Relaxed surfaces of Sc4ZrN5 (Immm)

Miller indices refer to the conventional cell with roughly a = 3.2 Å, b = 4.5 Å, c = 16.0 Å. A slab's termination, or an adsorbate's site, needn't be the most stable one. Unless it was free, the lattice is the bulk crystal's, which may come from another functional.

A (107) slab (30 N, 24 Sc and 6 Zr atoms), relaxed in r2SCAN+rVV10 with the first 24 atoms held:
60
Lattice="4.4996 0 0 -2.2498 13.7076 0 0 0 25.7735" pbc="T T F"
N 2.25 0.369 10.828
Sc 0 0.394 10.863
N 0 2.597 11.205
Sc 2.25 2.609 11.222
Sc 0 4.807 11.558
N 2.25 4.819 11.575
Sc 2.25 7.022 11.916
N 0 7.047 11.952
Zr 0 9.265 12.316
N 2.25 9.265 12.316
N 0 11.484 12.68
Sc 2.25 11.509 12.716
N 0 0.004 13.058
Sc 2.25 0.016 13.074
Sc 0 2.214 13.41
N 2.25 2.226 13.427
Sc 2.25 4.429 13.769
N 0 4.454 13.804
Zr 0 6.673 14.169
N 2.25 6.673 14.169
N 0 8.891 14.533
Sc 2.25 8.916 14.568
Sc 0 11.131 14.927
N 2.25 11.119 14.91
N 0 8.022 7.513
Sc 2.25 8.05 7.531
N 2.25 10.073 7.925
Sc 0 10.056 7.953
Sc 2.25 12.235 8.312
N 0 12.291 8.279
N 0 0.749 8.632
Zr 2.25 0.755 8.717
N 2.25 2.937 9.006
Sc 0 2.974 9.079
N 0 5.108 9.405
Sc 2.25 5.101 9.438
Sc 0 7.323 9.546
N 2.25 7.377 9.58
Sc 2.25 9.623 10.112
N 0 9.657 10.09
Zr 0 11.854 10.504
N 2.25 11.866 10.453
Sc 2.25 13.303 15.216
N 0 13.33 15.295
Sc 2.25 1.818 15.58
N 0 1.832 15.696
N 2.25 4.108 16.179
Zr 0 4.165 16.159
Sc 2.25 6.432 16.334
N 0 6.35 16.361
N 2.25 8.537 16.738
Sc 0 8.586 16.695
N 0 10.74 17.097
Sc 2.25 10.743 17.052
Sc 0 12.891 17.396
N 2.25 12.927 17.48
Zr 0 1.374 17.752
N 2.25 1.418 17.845
Sc 2.25 3.448 18.218
N 0 3.472 18.237

A (107) slab (30 N, 24 Sc and 6 Zr atoms), relaxed in r2SCAN+rVV10:
60
Lattice="4.4996 0 0 -2.2498 13.7076 0 0 0 25.7793" pbc="T T F"
Sc 0 7.666 7.515
N 2.25 7.654 7.498
N 0 9.715 7.916
Sc 2.25 9.694 7.954
N 2.25 11.92 8.283
Zr 0 11.932 8.363
N 2.25 0.359 8.682
Sc 0 0.415 8.758
N 0 2.566 9.064
Sc 2.25 2.572 9.113
Sc 0 4.679 9.446
N 2.25 4.723 9.427
Sc 2.25 6.921 9.532
N 0 7.02 9.585
Zr 0 9.25 10.131
N 2.25 9.289 10.088
N 0 11.509 10.434
Sc 2.25 11.521 10.539
N 0 0.011 10.867
Sc 2.25 0.036 10.927
N 2.25 2.216 11.247
Sc 0 2.213 11.282
N 0 4.437 11.595
Sc 2.25 4.434 11.594
Zr 0 6.655 11.928
N 2.25 6.665 11.923
N 0 8.895 12.303
Sc 2.25 8.888 12.307
Sc 0 11.124 12.705
N 2.25 11.123 12.69
N 0 13.337 13.089
Sc 2.25 13.336 13.074
N 0 1.857 13.476
Sc 2.25 1.864 13.472
Zr 0 4.097 13.851
N 2.25 4.088 13.856
N 0 6.316 14.185
Sc 2.25 6.319 14.185
Sc 0 8.54 14.498
N 2.25 8.536 14.532
N 0 10.741 14.912
Sc 2.25 10.716 14.853
Sc 0 12.939 15.241
N 2.25 12.951 15.345
Zr 0 1.503 15.648
N 2.25 1.463 15.692
N 0 3.732 16.194
Sc 2.25 3.831 16.248
Sc 0 6.074 16.333
N 2.25 6.029 16.352
N 0 8.186 16.716
Sc 2.25 8.181 16.666
Sc 0 10.337 17.021
N 2.25 10.394 17.097
Zr 2.25 12.528 17.417
N 0 12.54 17.496
Sc 2.25 1.058 17.825
N 0 1.038 17.863
Sc 0 3.086 18.264
N 2.25 3.099 18.281

A (103) slab (40 N, 32 Sc and 8 Zr atoms), relaxed in r2SCAN+rVV10:
80
Lattice="4.4996 0 0 0 18.5851 0 0 0 25.9309" pbc="T T F"
N 2.25 18.32 7.483
Zr 0 18.299 7.559
Sc 0 6.818 8.039
N 2.25 6.891 8.051
N 0 16.351 8.097
Sc 2.25 16.269 8.186
N 0 4.87 8.626
Sc 2.25 4.837 8.685
Sc 0 14.147 8.735
N 2.25 14.176 8.677
N 2.25 2.742 9.188
Sc 0 2.784 9.23
N 0 12.056 9.223
Sc 2.25 12.074 9.273
N 0 0.516 9.522
Sc 2.25 0.604 9.59
N 2.25 9.909 9.719
Sc 0 9.995 9.752
N 0 7.69 10.018
Zr 2.25 7.75 10.007
Zr 0 16.909 10.319
N 2.25 16.908 10.26
N 2.25 5.469 10.738
Sc 0 5.438 10.782
N 0 14.74 10.829
Sc 2.25 14.726 10.858
Sc 2.25 3.235 11.343
N 0 3.261 11.298
Sc 0 12.584 11.399
N 2.25 12.574 11.383
Sc 0 1.092 11.884
N 2.25 1.077 11.853
N 0 10.385 11.853
Sc 2.25 10.401 11.888
N 2.25 8.199 12.329
Sc 0 8.235 12.367
N 0 17.502 12.449
Sc 2.25 17.54 12.431
N 0 6.034 12.897
Zr 2.25 6.034 12.888
Zr 0 15.288 13.043
N 2.25 15.287 13.034
Sc 0 3.781 13.5
N 2.25 3.819 13.482
N 0 13.122 13.602
Sc 2.25 13.086 13.564
Sc 2.25 1.644 14.047
Sc 0 10.92 14.043
N 0 1.659 14.078
N 2.25 10.936 14.078
N 0 8.747 14.548
Sc 2.25 8.737 14.532
Sc 0 18.086 14.588
N 2.25 18.06 14.633
Sc 0 6.595 15.073
N 2.25 6.581 15.102
Sc 2.25 15.883 15.149
N 0 15.852 15.193
Zr 2.25 4.412 15.612
N 0 4.413 15.671
Zr 0 13.571 15.923
N 2.25 13.631 15.913
Sc 2.25 11.326 16.179
N 0 11.412 16.212
Sc 0 2.131 16.341
N 2.25 2.22 16.409
Sc 0 9.247 16.658
N 2.25 9.265 16.707
Sc 2.25 18.537 16.701
N 0 18.579 16.743
Sc 2.25 7.174 17.196
Sc 0 16.484 17.246
N 0 7.145 17.254
N 2.25 16.451 17.305
Sc 0 5.052 17.745
N 2.25 4.97 17.834
N 0 14.43 17.88
Sc 2.25 14.503 17.892
N 0 3.001 18.448
Zr 2.25 3.022 18.372

A (103) slab (20 N, 16 Sc and 4 Zr atoms), relaxed in r2SCAN+rVV10 with the first 16 atoms held:
40
Lattice="4.4996 0 0 -2.2498 9.2926 0 0 0 25.4028" pbc="T T F"
Sc 0 5.436 10.761
N 2.25 5.474 10.783
N 0 3.28 11.325
Sc 2.25 3.263 11.315
Sc 0 1.113 11.883
N 2.25 1.095 11.873
Sc 0 8.231 12.437
N 2.25 8.194 12.415
N 0 6.014 12.965
Zr 2.25 6.014 12.965
Sc 0 3.797 13.494
N 2.25 3.835 13.516
Sc 2.25 1.623 14.048
N 0 1.641 14.058
N 0 8.748 14.605
Sc 2.25 8.766 14.616
N -0.003 9.079 7.464
Zr 2.252 9.062 7.542
Sc 0 7.027 8.138
N 2.25 7.1 8.056
N 0 4.906 8.623
Sc 2.25 4.885 8.686
Sc 0 2.83 9.217
N 2.25 2.801 9.182
N 0 0.553 9.517
Sc 2.25 0.637 9.58
N 0 7.64 10.218
Zr 2.25 7.654 10.28
Sc 0 6.594 15.12
N 2.25 6.567 15.164
Zr 2.25 4.311 15.87
N 0 4.361 15.864
Sc 0 2.081 16.151
N 2.25 2.146 16.194
N 0 0.028 16.748
Sc 2.25 0.012 16.697
Sc 2.25 7.196 17.235
N 0 7.163 17.29
N 2.25 5.142 17.835
Sc 0 5.218 17.854
